Relaxed structures from a DFT study of the reaction N-H* + ZrCp(NMe2)3 → N-Zr(C5H5)(NMe2)2* + HNMe2 (first ligand exchange) on β-Si3N4(0001) with 6.0 NH2 and 6.0 NH per nm²

They can include metastable forms and reference structures, such as a clean host or a free molecule. Learned potentials proposed many of the starting structures, and made any amorphous part.

A slab (C11H68N72Si45Zr), relaxed in r2SCAN+rVV10 with the first 60 atoms held:
197
Lattice="13.1581 0 0 -6.5791 11.3953 0 0 0 30" pbc="T T F"
H 10.907 0.976 6
H 6.859 1.361 6
H 1.971 1.461 6
H 4.328 4.775 6
H 0.28 5.159 6
H 8.55 5.26 6
H -2.251 8.573 6
H 6.859 8.958 6
H 1.971 9.058 6
H 4.546 1.866 6.36
H -0.657 2.727 6.36
H 9.269 3.005 6.359
H -2.033 5.664 6.36
H 5.922 6.525 6.36
H 2.689 6.803 6.359
H 4.546 9.463 6.36
H -0.657 10.323 6.36
H -3.89 10.602 6.359
N 8.772 0 7.197
Si 10.487 0.212 7.197
Si 7.731 1.379 7.197
Si 1.52 2.207 7.197
N -0.203 2.392 7.197
N 4.609 2.426 7.197
N 8.752 2.779 7.197
N 2.193 3.798 7.197
Si 3.908 4.011 7.197
Si 1.152 5.177 7.197
Si 8.099 6.006 7.197
N -1.97 6.225 7.197
N 6.376 6.191 7.197
N 2.173 6.577 7.197
N -4.386 7.597 7.197
Si -2.672 7.809 7.197
Si 7.731 8.975 7.197
Si 1.52 9.804 7.197
N -0.203 9.989 7.197
N 4.609 10.023 7.197
N -4.406 10.375 7.197
N 4.386 0 8.649
N 10.985 1.02 8.649
N 1.97 1.372 8.649
N 6.783 1.406 8.649
Si 5.059 1.591 8.649
Si -1.152 2.42 8.649
Si 9.251 3.586 8.649
N -2.193 3.799 8.649
N 4.406 4.818 8.649
N 0.203 5.205 8.649
N 8.549 5.171 8.649
Si -1.52 5.389 8.649
Si 5.427 6.218 8.649
Si 2.672 7.384 8.649
N 4.386 7.597 8.649
N -2.173 8.617 8.649
N 1.97 8.969 8.649
N 6.782 9.003 8.649
Si 5.059 9.188 8.649
Si -1.152 10.017 8.649
Si -3.908 11.183 8.649
N 8.772 -0.001 10.133
Si 10.493 0.2 10.103
Si 7.738 1.39 10.102
Si 1.506 2.207 10.102
N -0.219 2.39 10.094
N 4.617 2.413 10.094
N 8.76 2.792 10.094
N 2.193 3.798 10.13
Si 3.914 3.999 10.101
Si 1.159 5.189 10.101
Si 8.085 6.006 10.102
N -1.963 6.212 10.094
N 6.36 6.191 10.095
N 2.18 6.591 10.095
N -4.386 7.597 10.132
Si -2.664 7.798 10.102
Si 7.738 8.987 10.101
Si 1.506 9.803 10.104
N -0.219 9.988 10.095
N 4.616 10.009 10.095
N -4.398 10.388 10.094
N 4.387 0 11.647
N 10.99 1.001 11.558
N 1.953 1.374 11.555
N 6.796 1.423 11.557
Si 5.075 1.587 11.554
Si -1.162 2.407 11.556
Si 9.248 3.602 11.555
N -2.192 3.798 11.646
N 4.412 4.801 11.556
N 0.214 5.219 11.553
N 8.53 5.174 11.556
Si -1.505 5.384 11.554
Si 5.416 6.207 11.556
Si 2.665 7.398 11.558
N -2.165 8.599 11.558
N 1.948 8.971 11.562
N 6.793 9.017 11.555
Si 5.073 9.183 11.557
Si -1.162 10.006 11.557
Si -3.911 11.198 11.554
N 4.384 7.596 11.651
N -0.156 2.419 12.936
N 4.556 2.449 12.935
N 8.76 2.726 12.938
N -2.024 6.247 12.935
N 6.42 6.218 12.939
N 2.179 6.51 12.938
N -0.158 10.03 12.942
N 4.555 10.047 12.938
N -4.402 10.32 12.935
Si 10.477 0.229 13.024
Si 7.724 1.37 13.021
Si 1.537 2.205 13.018
Si 3.896 4.022 13.015
Si 1.139 5.15 13.017
Si 8.115 6.006 13.02
Si -2.682 7.821 13.019
Si 7.725 8.959 13.015
Si 1.538 9.812 13.024
N 8.771 0.006 13.192
N 2.194 3.794 13.179
N -4.386 7.596 13.184
H 4.132 1.816 13.613
H 9.518 2.678 13.619
H -0.487 3.105 13.616
H -2.448 5.613 13.612
H 2.952 6.44 13.6
H 6.082 6.897 13.621
H 4.137 9.417 13.623
H -3.649 10.278 13.621
H -0.493 10.723 13.61
N 10.931 1.129 14.426
N 6.708 1.322 14.418
N 2.098 1.376 14.428
N 4.338 4.921 14.43
N 0.124 5.063 14.409
N 8.676 5.175 14.428
H 1.803 7.978 14.442
N -2.235 8.721 14.427
N 2.087 8.949 14.419
N 6.721 8.892 14.419
H 11.91 1.35 14.537
H 6.029 2.064 14.508
H -0.564 5.794 14.516
H -1.258 8.95 14.54
H 6.053 9.64 14.543
H 1.782 0.426 14.565
H 8.373 4.222 14.563
H 5.322 5.115 14.555
H 10.525 0.796 15.29
H 7.194 1.16 15.289
H 2.024 1.915 15.28
H 3.923 4.559 15.279
H 0.621 4.912 15.277
H 8.62 5.71 15.283
H -2.647 8.393 15.289
H 7.215 8.693 15.277
H 1.913 9.394 15.313
H 8.722 0.014 16.112
H 2.822 6.587 16.071
H -0.129 10.364 16.125
H 0.298 7.495 16.206
H 4.154 8.604 16.322
C 2.168 6.528 16.93
H 5.47 9.629 16.894
C 0.837 7.006 17.003
H 5.581 7.867 17.069
C 4.888 8.723 17.125
C -0.008 10.261 17.214
C 2.155 11.266 17.206
H -0.607 9.41 17.543
H 3.195 11.161 17.523
N 1.38 10.103 17.6
H 8.332 0.791 17.658
H -0.442 11.167 17.665
C 2.497 5.966 18.187
C 0.345 6.738 18.299
N 4.254 8.838 18.421
H 3.448 5.527 18.454
Zr 2.233 8.497 18.592
H -0.638 6.987 18.674
C 1.372 6.101 19.034
H 5.805 9.976 19.286
H 5.949 8.231 19.537
C 5.225 9.058 19.469
H 1.302 5.767 20.058
H 0.821 10.734 20.279
H 4.73 9.162 20.435
N 1.896 8.962 20.57
C 1.121 10.069 21.089
H 2.934 7.258 21.241
C 2.316 8.072 21.631
H 0.213 9.725 21.608
H 1.703 10.656 21.815
H 1.461 7.622 22.16
H 2.919 8.604 22.382

A slab (C11H68N72Si45Zr), relaxed in r2SCAN+rVV10 with the first 60 atoms held:
197
Lattice="13.1581 0 0 -6.5791 11.3953 0 0 0 30" pbc="T T F"
H 10.907 0.976 6
H 6.859 1.361 6
H 1.971 1.461 6
H 4.328 4.775 6
H 0.28 5.159 6
H 8.55 5.26 6
H -2.251 8.573 6
H 6.859 8.958 6
H 1.971 9.058 6
H 4.546 1.866 6.36
H -0.657 2.727 6.36
H 9.269 3.005 6.359
H -2.033 5.664 6.36
H 5.922 6.525 6.36
H 2.689 6.803 6.359
H 4.546 9.463 6.36
H -0.657 10.323 6.36
H -3.89 10.602 6.359
N 8.772 0 7.197
Si 10.487 0.212 7.197
Si 7.731 1.379 7.197
Si 1.52 2.207 7.197
N -0.203 2.392 7.197
N 4.609 2.426 7.197
N 8.752 2.779 7.197
N 2.193 3.798 7.197
Si 3.908 4.011 7.197
Si 1.152 5.177 7.197
Si 8.099 6.006 7.197
N -1.97 6.225 7.197
N 6.376 6.191 7.197
N 2.173 6.577 7.197
N -4.386 7.597 7.197
Si -2.672 7.809 7.197
Si 7.731 8.975 7.197
Si 1.52 9.804 7.197
N -0.203 9.989 7.197
N 4.609 10.023 7.197
N -4.406 10.375 7.197
N 4.386 0 8.649
N 10.985 1.02 8.649
N 1.97 1.372 8.649
N 6.783 1.406 8.649
Si 5.059 1.591 8.649
Si -1.152 2.42 8.649
Si 9.251 3.586 8.649
N -2.193 3.799 8.649
N 4.406 4.818 8.649
N 0.203 5.205 8.649
N 8.549 5.171 8.649
Si -1.52 5.389 8.649
Si 5.427 6.218 8.649
Si 2.672 7.384 8.649
N 4.386 7.597 8.649
N -2.173 8.617 8.649
N 1.97 8.969 8.649
N 6.782 9.003 8.649
Si 5.059 9.188 8.649
Si -1.152 10.017 8.649
Si -3.908 11.183 8.649
N 8.772 0 10.132
Si 10.492 0.201 10.102
Si 7.738 1.391 10.102
Si 1.506 2.207 10.102
N -0.219 2.392 10.094
N 4.616 2.412 10.093
N 8.76 2.792 10.094
N 2.193 3.798 10.132
Si 3.914 3.998 10.102
Si 1.159 5.189 10.102
Si 8.085 6.007 10.102
N -1.961 6.212 10.095
N 6.36 6.191 10.095
N 2.18 6.592 10.095
N -4.386 7.597 10.132
Si -2.664 7.797 10.103
Si 7.738 8.987 10.101
Si 1.506 9.804 10.102
N -0.219 9.988 10.095
N 4.617 10.01 10.094
N -4.398 10.389 10.094
N 10.989 1.005 11.555
N 1.951 1.374 11.557
N 6.794 1.421 11.554
Si 5.074 1.584 11.552
Si -1.163 2.409 11.555
Si 9.247 3.602 11.555
N -2.192 3.799 11.649
N 4.411 4.799 11.556
N 0.216 5.219 11.557
N 8.533 5.176 11.556
Si -1.504 5.385 11.557
Si 5.415 6.205 11.557
Si 2.666 7.401 11.557
N -2.165 8.597 11.559
N 1.951 8.975 11.558
N 6.794 9.016 11.555
Si 5.074 9.186 11.556
Si -1.161 10.004 11.558
Si -3.912 11.198 11.556
N -2.193 11.392 11.647
N 4.385 7.598 11.654
N -0.157 2.417 12.937
N 4.553 2.446 12.929
N 8.752 2.729 12.937
N -2.015 6.249 12.941
N 6.425 6.219 12.936
N 2.179 6.516 12.938
N -0.156 10.02 12.942
N 4.561 10.055 12.937
N -4.404 10.319 12.938
Si 10.475 0.235 13.02
Si 7.718 1.37 13.021
Si 1.537 2.207 13.021
Si 3.898 4.02 13.019
Si 1.144 5.157 13.019
Si 8.118 6.005 13.02
Si -2.679 7.822 13.021
Si 7.727 8.955 13.013
Si 1.54 9.814 13.022
N 8.77 0.009 13.189
N 2.192 3.796 13.184
N -4.383 7.595 13.186
H 4.143 1.814 13.615
H 9.506 2.687 13.622
H -0.501 3.089 13.623
H -2.431 5.615 13.623
H 2.952 6.446 13.601
H 6.081 6.885 13.626
H 4.117 9.423 13.604
H -3.647 10.275 13.62
H -0.495 10.704 13.619
N 10.917 1.133 14.428
N 6.699 1.315 14.413
N 2.096 1.376 14.429
N 4.344 4.915 14.417
N 0.148 5.09 14.431
N 8.675 5.175 14.431
N -2.237 8.723 14.43
N 6.716 8.896 14.421
N 2.122 8.961 14.401
H 6.026 2.06 14.519
H 1.833 7.995 14.477
H 6.069 9.666 14.521
H 1.784 0.426 14.574
H 11.897 1.33 14.572
H 8.353 4.227 14.567
H 5.313 5.138 14.579
H -0.521 5.833 14.578
H -1.257 8.935 14.554
H 10.467 0.829 15.279
H 7.167 1.112 15.285
H 2.068 1.916 15.282
H 3.851 4.716 15.275
H 0.637 4.847 15.281
H 8.601 5.714 15.283
H -2.656 8.393 15.288
H 7.231 8.741 15.278
H 2.106 9.427 15.299
H 4.255 7.809 15.569
H 8.529 0.059 16.2
H 1.895 6.859 16.414
C 4.078 7.301 16.506
H 0.207 9.579 16.463
H 4.998 10.149 16.507
C 2.831 6.791 16.949
H 6.621 10.126 17.224
H 12.213 0.202 17.29
C 2.087 11.302 17.285
C 5.593 10.498 17.361
C 5.045 7.001 17.492
H 6.091 7.265 17.45
C 0.564 9.476 17.501
H 9.659 0.274 17.551
N 1.936 9.913 17.66
H 7.927 0.548 17.795
H 0.453 8.426 17.785
H -0.12 10.063 18.134
C 3.027 6.192 18.212
Zr 3.449 8.733 18.488
C 4.396 6.331 18.553
N 5.013 10.063 18.611
H 2.264 5.731 18.822
H 4.863 5.99 19.465
H 6.825 10.103 19.703
C 5.795 10.489 19.748
H 12.445 0.191 19.796
H 2.548 10.537 20.321
N 2.915 8.459 20.458
H 5.343 10.136 20.675
H 3.132 6.443 20.988
C 2.448 9.712 21.034
H 1.389 9.656 21.329
C 2.787 7.385 21.411
H 1.742 7.252 21.734
H 3.028 9.98 21.93
H 3.377 7.583 22.318

A slab (C11H68N72Si45Zr), relaxed in r2SCAN+rVV10 with the first 60 atoms held:
197
Lattice="13.1581 0 0 -6.5791 11.3953 0 0 0 30" pbc="T T F"
H 10.907 0.976 6
H 6.859 1.361 6
H 1.971 1.461 6
H 4.328 4.775 6
H 0.28 5.159 6
H 8.55 5.26 6
H -2.251 8.573 6
H 6.859 8.958 6
H 1.971 9.058 6
H 4.546 1.866 6.36
H -0.657 2.727 6.36
H 9.269 3.005 6.359
H -2.033 5.664 6.36
H 5.922 6.525 6.36
H 2.689 6.803 6.359
H 4.546 9.463 6.36
H -0.657 10.323 6.36
H -3.89 10.602 6.359
N 8.772 0 7.197
Si 10.487 0.212 7.197
Si 7.731 1.379 7.197
Si 1.52 2.207 7.197
N -0.203 2.392 7.197
N 4.609 2.426 7.197
N 8.752 2.779 7.197
N 2.193 3.798 7.197
Si 3.908 4.011 7.197
Si 1.152 5.177 7.197
Si 8.099 6.006 7.197
N -1.97 6.225 7.197
N 6.376 6.191 7.197
N 2.173 6.577 7.197
N -4.386 7.597 7.197
Si -2.672 7.809 7.197
Si 7.731 8.975 7.197
Si 1.52 9.804 7.197
N -0.203 9.989 7.197
N 4.609 10.023 7.197
N -4.406 10.375 7.197
N 4.386 0 8.649
N 10.985 1.02 8.649
N 1.97 1.372 8.649
N 6.783 1.406 8.649
Si 5.059 1.591 8.649
Si -1.152 2.42 8.649
Si 9.251 3.586 8.649
N -2.193 3.799 8.649
N 4.406 4.818 8.649
N 0.203 5.205 8.649
N 8.549 5.171 8.649
Si -1.52 5.389 8.649
Si 5.427 6.218 8.649
Si 2.672 7.384 8.649
N 4.386 7.597 8.649
N -2.173 8.617 8.649
N 1.97 8.969 8.649
N 6.782 9.003 8.649
Si 5.059 9.188 8.649
Si -1.152 10.017 8.649
Si -3.908 11.183 8.649
Si 10.492 0.2 10.101
Si 7.739 1.39 10.101
Si 1.506 2.208 10.102
N -0.219 2.392 10.094
N 4.616 2.412 10.093
N 8.76 2.792 10.094
N 2.193 3.799 10.131
Si 3.914 3.998 10.101
Si 1.159 5.189 10.102
Si 8.085 6.007 10.102
N -1.961 6.212 10.096
N 6.36 6.191 10.095
N 2.181 6.591 10.095
N -4.386 7.598 10.132
Si -2.664 7.798 10.103
Si 7.737 8.987 10.102
Si 1.505 9.803 10.103
N -0.219 9.987 10.095
N 4.617 10.009 10.095
N -4.4 10.389 10.094
N 2.193 11.394 10.132
N 10.988 1.005 11.552
N 1.952 1.375 11.555
N 6.794 1.42 11.554
Si 5.074 1.583 11.552
Si -1.163 2.409 11.555
Si 9.248 3.604 11.554
N -2.191 3.8 11.65
N 4.413 4.798 11.555
N 0.217 5.22 11.558
N 8.534 5.177 11.556
Si -1.503 5.388 11.559
Si 5.415 6.205 11.557
Si 2.666 7.4 11.557
N -2.167 8.599 11.558
N 1.949 8.972 11.56
N 6.793 9.017 11.557
Si 5.073 9.185 11.558
Si -1.163 10.005 11.557
Si -3.913 11.198 11.556
N -2.194 11.393 11.646
N 4.385 7.597 11.653
N -0.156 2.415 12.936
N 4.56 2.444 12.931
N 8.754 2.729 12.935
N 6.425 6.221 12.935
N -2.016 6.254 12.942
N 2.184 6.512 12.939
N -0.159 10.028 12.942
N 4.56 10.056 12.939
N -4.408 10.323 12.938
Si 10.473 0.234 13.016
Si 7.721 1.37 13.018
Si 1.539 2.205 13.021
Si 3.902 4.017 13.018
Si 1.147 5.154 13.02
Si 8.118 6.007 13.019
Si -2.683 7.826 13.021
Si 7.722 8.96 13.019
Si 1.537 9.812 13.023
N 8.769 0.007 13.186
N 2.195 3.794 13.186
N -4.387 7.598 13.186
H 4.153 1.812 13.619
H 9.51 2.686 13.617
H -0.503 3.084 13.622
H -2.429 5.62 13.625
H 2.962 6.435 13.595
H 6.08 6.887 13.624
H 4.127 9.427 13.615
H -3.653 10.279 13.622
H -0.495 10.717 13.614
N 10.907 1.144 14.419
N 6.72 1.315 14.426
N 2.099 1.377 14.43
N 4.353 4.915 14.412
N 0.148 5.086 14.429
N 8.674 5.176 14.43
H 1.824 7.977 14.442
N -2.246 8.737 14.423
N 6.717 8.899 14.431
N 2.1 8.951 14.411
H -1.269 8.967 14.537
H 1.784 0.43 14.584
H 11.885 1.332 14.582
H 6.058 2.068 14.55
H 8.355 4.226 14.559
H 5.325 5.141 14.56
H -0.517 5.827 14.593
H 6.072 9.668 14.557
H 10.436 0.853 15.263
H 7.222 1.12 15.281
H 2.086 1.923 15.279
H 3.881 4.698 15.277
H 0.61 4.79 15.276
H 8.588 5.711 15.283
H -2.65 8.405 15.288
H 7.227 8.705 15.283
H 1.935 9.388 15.31
H 4.262 7.874 15.696
H 2.11 6.402 16.262
H 0.404 10.574 16.311
H -0.153 8.119 16.356
C 4.112 7.309 16.605
H 4.068 10.267 16.565
C 2.974 6.518 16.902
C 0.785 10.493 17.343
H 5.638 10.642 17.296
H 10.899 0.429 17.367
C 0.081 8.217 17.43
C 4.548 10.749 17.426
H 1.633 11.175 17.453
C 5.013 7.198 17.686
N 1.173 9.138 17.669
H 0.317 7.218 17.808
H 5.968 7.696 17.769
H -0.84 8.546 17.936
H -0.024 10.855 17.999
C 3.169 5.927 18.169
Zr 2.948 8.472 18.531
H 2.474 5.281 18.686
C 4.427 6.359 18.661
N 4.077 10.184 18.671
H 4.864 6.096 19.612
H 5.793 10.703 19.797
C 4.697 10.808 19.816
H 11.057 0.491 19.851
H 1.636 10.001 20.334
N 2.442 8.051 20.484
H 4.332 10.356 20.739
H 3.041 6.112 21.004
C 1.673 9.158 21.033
H 0.635 8.868 21.254
C 2.488 6.954 21.417
H 1.477 6.602 21.677
H 2.121 9.531 21.966
H 2.973 7.248 22.36

A slab (C11H68N72Si45Zr), relaxed in r2SCAN+rVV10 with the first 60 atoms held:
197
Lattice="13.1581 0 0 -6.5791 11.3953 0 0 0 30" pbc="T T F"
H 10.907 0.976 6
H 6.859 1.361 6
H 1.971 1.461 6
H 4.328 4.775 6
H 0.28 5.159 6
H 8.55 5.26 6
H -2.251 8.573 6
H 6.859 8.958 6
H 1.971 9.058 6
H 4.546 1.866 6.36
H -0.657 2.727 6.36
H 9.268 3.005 6.359
H -2.033 5.664 6.36
H 5.922 6.525 6.36
H 2.69 6.803 6.359
H 4.546 9.463 6.36
H -0.657 10.323 6.36
H -3.89 10.602 6.359
N 8.772 0 7.197
Si 10.487 0.212 7.197
Si 7.731 1.378 7.197
Si 1.52 2.207 7.197
N -0.203 2.392 7.197
N 4.609 2.426 7.197
N 8.752 2.779 7.197
N 2.193 3.798 7.197
Si 3.908 4.011 7.197
Si 1.152 5.177 7.197
Si 8.099 6.006 7.197
N -1.97 6.225 7.197
N 6.376 6.19 7.197
N 2.173 6.577 7.197
N -4.386 7.597 7.197
Si -2.672 7.809 7.197
Si 7.731 8.975 7.197
Si 1.52 9.804 7.197
N -0.203 9.989 7.197
N 4.609 10.023 7.197
N -4.406 10.375 7.197
N 4.386 0 8.649
N 10.985 1.02 8.649
N 1.97 1.372 8.649
N 6.782 1.406 8.649
Si 5.059 1.591 8.649
Si -1.152 2.42 8.649
Si 9.251 3.586 8.649
N -2.193 3.798 8.649
N 4.406 4.818 8.649
N 0.203 5.205 8.649
N 8.549 5.171 8.649
Si -1.52 5.39 8.649
Si 5.427 6.218 8.649
Si 2.672 7.384 8.649
N 4.386 7.597 8.649
N -2.173 8.617 8.649
N 1.97 8.969 8.649
N 6.782 9.003 8.649
Si 5.059 9.188 8.649
Si -1.152 10.017 8.649
Si -3.908 11.183 8.649
N 8.772 0 10.129
Si 10.493 0.2 10.102
Si 7.738 1.391 10.102
Si 1.506 2.208 10.102
N -0.219 2.391 10.095
N 4.617 2.413 10.095
N 8.76 2.793 10.094
N 2.193 3.798 10.133
Si 3.914 3.998 10.102
Si 1.159 5.189 10.102
Si 8.085 6.006 10.102
N -1.963 6.211 10.095
N 6.36 6.19 10.095
N 2.181 6.591 10.095
N -4.386 7.597 10.132
Si -2.665 7.797 10.102
Si 7.738 8.988 10.102
Si 1.506 9.805 10.102
N -0.22 9.989 10.095
N 4.617 10.01 10.094
N -4.398 10.389 10.095
N 10.991 1 11.556
N 1.954 1.376 11.557
N 6.797 1.422 11.556
Si 5.078 1.588 11.557
Si -1.164 2.405 11.557
Si 9.245 3.6 11.557
N 10.965 3.796 11.65
N 4.41 4.802 11.557
N 0.215 5.217 11.557
N 8.53 5.174 11.557
Si -1.505 5.383 11.556
Si 5.414 6.208 11.556
Si 2.665 7.403 11.557
N 4.384 7.598 11.65
N -2.167 8.599 11.557
N 1.949 8.974 11.556
N 6.795 9.017 11.557
Si 5.074 9.185 11.556
Si -1.162 10.005 11.557
Si -3.909 11.199 11.556
N 4.388 0.001 11.65
N -0.154 2.421 12.936
N 4.56 2.455 12.936
N 8.753 2.726 12.939
N -2.02 6.247 12.938
N 6.419 6.222 12.938
N 2.173 6.52 12.936
N -0.158 10.016 12.94
N 4.563 10.049 12.939
N -4.4 10.321 12.938
Si 10.475 0.227 13.023
Si 7.723 1.363 13.023
Si 1.539 2.209 13.019
Si 3.897 4.027 13.02
Si 1.143 5.16 13.02
Si 8.114 6.008 13.018
Si -2.682 7.821 13.018
Si 7.726 8.961 13.017
Si 1.538 9.806 13.023
N 8.771 0 13.181
N 2.193 3.799 13.189
N -4.386 7.596 13.185
H 4.153 1.821 13.623
H 9.517 2.671 13.613
H -0.498 3.092 13.622
H -2.437 5.613 13.619
H 2.925 6.486 13.623
H 6.08 6.9 13.62
H 4.135 9.414 13.613
H -3.644 10.277 13.62
H -0.492 10.705 13.613
N 10.921 1.128 14.418
N 6.72 1.298 14.42
N 2.095 1.375 14.432
N 4.34 4.926 14.432
N 0.143 5.094 14.431
N 8.668 5.171 14.427
N -2.233 8.719 14.426
N 6.723 8.901 14.426
N 2.098 8.97 14.418
H 8.351 4.218 14.542
H -1.25 8.922 14.539
H 6.058 9.653 14.538
H 1.779 0.424 14.559
H 11.899 1.332 14.555
H 6.059 2.047 14.563
H 5.322 5.127 14.561
H -0.523 5.843 14.559
H 1.779 8.024 14.563
H 10.439 0.909 15.284
H 7.154 0.989 15.283
H 2.01 1.91 15.285
H 3.916 4.589 15.285
H 0.648 4.899 15.285
H 8.582 5.698 15.285
H -2.643 8.379 15.286
H 7.222 8.715 15.285
H 2.156 9.5 15.281
H 9.913 3.124 16.026
H 4.359 8.851 16.021
H -1.091 10.817 16.022
H 8.3 2.625 16.545
H 0.165 9.672 16.502
H 4.723 10.499 16.544
H 5.473 1.664 16.949
H 11.884 1.942 16.908
C 9.327 2.777 16.887
H 2.437 7.698 16.895
C 4.346 9.531 16.883
C -0.486 10.468 16.869
N 6.875 0.162 17.426
N 9.876 1.548 17.43
N 3.005 9.659 17.422
H 9.33 3.588 17.634
H 5.049 9.126 17.63
H -1.178 10.039 17.613
C 6.015 1.261 17.816
C 11.267 1.724 17.792
C 2.475 8.357 17.775
H 1.457 8.436 18.168
Zr 2.194 11.386 18.225
H 11.671 0.82 18.259
H 6.594 2.081 18.251
H 11.405 2.558 18.498
H 3.093 7.852 18.535
H 5.26 0.951 18.557
C 9.614 0.837 20.512
C 8.218 1.071 20.5
H 10.381 1.596 20.512
H 7.74 2.039 20.495
H 1.8 9.141 20.52
C 1.976 10.206 20.512
H 4.201 10.333 20.516
C 3.245 10.837 20.516
H -0.083 11.052 20.498
C 0.986 11.212 20.505

A slab (H45N69Si45), relaxed in r2SCAN+rVV10 with the first 60 atoms held:
159
Lattice="13.1581 0 0 -6.5791 11.3953 0 0 0 30" pbc="T T F"
H 10.907 0.976 6
H 6.859 1.361 6
H 1.971 1.461 6
H 4.328 4.775 6
H 0.28 5.159 6
H 8.55 5.26 6
H -2.251 8.573 6
H 6.859 8.958 6
H 1.971 9.058 6
H 4.546 1.866 6.36
H -0.657 2.727 6.36
H 9.268 3.005 6.359
H -2.033 5.664 6.36
H 5.922 6.525 6.36
H 2.69 6.803 6.359
H 4.546 9.463 6.36
H -0.657 10.323 6.36
H -3.89 10.602 6.359
N 8.772 0 7.197
Si 10.487 0.212 7.197
Si 7.731 1.378 7.197
Si 1.52 2.207 7.197
N -0.203 2.392 7.197
N 4.609 2.426 7.197
N 8.752 2.779 7.197
N 2.193 3.798 7.197
Si 3.908 4.011 7.197
Si 1.152 5.177 7.197
Si 8.099 6.006 7.197
N -1.97 6.225 7.197
N 6.376 6.19 7.197
N 2.173 6.577 7.197
N -4.386 7.597 7.197
Si -2.672 7.809 7.197
Si 7.731 8.975 7.197
Si 1.52 9.804 7.197
N -0.203 9.989 7.197
N 4.609 10.023 7.197
N -4.406 10.375 7.197
N 4.386 0 8.649
N 10.985 1.02 8.649
N 1.97 1.372 8.649
N 6.782 1.406 8.649
Si 5.059 1.591 8.649
Si -1.152 2.42 8.649
Si 9.251 3.586 8.649
N -2.193 3.798 8.649
N 4.406 4.818 8.649
N 0.203 5.205 8.649
N 8.549 5.171 8.649
Si -1.52 5.39 8.649
Si 5.427 6.218 8.649
Si 2.672 7.384 8.649
N 4.386 7.597 8.649
N -2.173 8.617 8.649
N 1.97 8.969 8.649
N 6.782 9.003 8.649
Si 5.059 9.188 8.649
Si -1.152 10.017 8.649
Si -3.908 11.183 8.649
N 8.772 0 10.132
Si 10.493 0.201 10.102
Si 7.738 1.39 10.102
Si 1.506 2.208 10.102
N -0.219 2.392 10.095
N 4.617 2.413 10.095
N 8.759 2.792 10.095
N 2.193 3.798 10.131
Si 3.914 3.999 10.102
Si 1.159 5.189 10.102
Si 8.085 6.007 10.102
N -1.962 6.212 10.095
N 6.36 6.19 10.095
N 2.181 6.59 10.095
N -4.386 7.597 10.132
Si -2.665 7.797 10.102
Si 7.738 8.987 10.102
Si 1.506 9.805 10.102
N -0.219 9.989 10.095
N 4.617 10.01 10.095
N -4.399 10.389 10.095
N 4.386 0 11.649
N 10.99 1.003 11.556
N 1.952 1.376 11.556
N 6.795 1.419 11.556
Si 5.075 1.587 11.556
Si -1.163 2.408 11.557
Si 9.246 3.602 11.556
N -2.193 3.798 11.649
N 4.411 4.801 11.557
N 0.216 5.218 11.556
N 8.531 5.175 11.556
Si -1.504 5.385 11.556
Si 5.416 6.207 11.556
Si 2.667 7.4 11.557
N 4.386 7.597 11.649
N -2.168 8.6 11.556
N 1.952 8.973 11.556
N 6.794 9.017 11.556
Si 5.075 9.184 11.557
Si -1.163 10.005 11.556
Si -3.912 11.199 11.556
N -0.157 2.42 12.938
N 4.563 2.453 12.938
N 8.752 2.726 12.938
N 6.422 6.219 12.938
N -2.017 6.251 12.938
N 2.175 6.523 12.938
N -0.157 10.017 12.938
N 4.561 10.05 12.938
N -4.404 10.321 12.938
Si 10.476 0.227 13.019
Si 7.723 1.363 13.019
Si 1.537 2.209 13.019
Si 3.898 4.025 13.019
Si 1.144 5.161 13.019
Si 8.116 6.008 13.019
Si -2.682 7.824 13.019
Si 7.723 8.96 13.019
Si 1.537 9.806 13.019
N 8.771 0.001 13.184
N 2.193 3.798 13.184
N -4.386 7.597 13.184
H 4.148 1.82 13.621
H 9.509 2.681 13.62
H -0.496 3.099 13.62
H -2.434 5.618 13.62
H 2.932 6.477 13.619
H 6.082 6.897 13.62
H 4.143 9.417 13.619
H -3.648 10.277 13.62
H -0.497 10.695 13.62
N 10.915 1.13 14.426
N 6.723 1.292 14.428
N 2.098 1.376 14.427
N 4.338 4.928 14.427
N 0.143 5.091 14.427
N 8.677 5.176 14.428
N -2.241 8.725 14.427
N 6.721 8.891 14.426
N 2.099 8.973 14.426
H 1.786 0.425 14.56
H 11.894 1.337 14.563
H 6.059 2.04 14.569
H 8.363 4.226 14.563
H 5.317 5.134 14.559
H -0.524 5.838 14.56
H 1.79 8.02 14.555
H -1.261 8.93 14.56
H 6.052 9.636 14.554
H 10.478 0.816 15.281
H 7.217 1.068 15.28
H 2.033 1.911 15.282
H 3.908 4.604 15.282
H 0.64 4.881 15.281
H 8.612 5.713 15.281
H -2.671 8.399 15.282
H 7.217 8.687 15.283
H 2.033 9.504 15.283
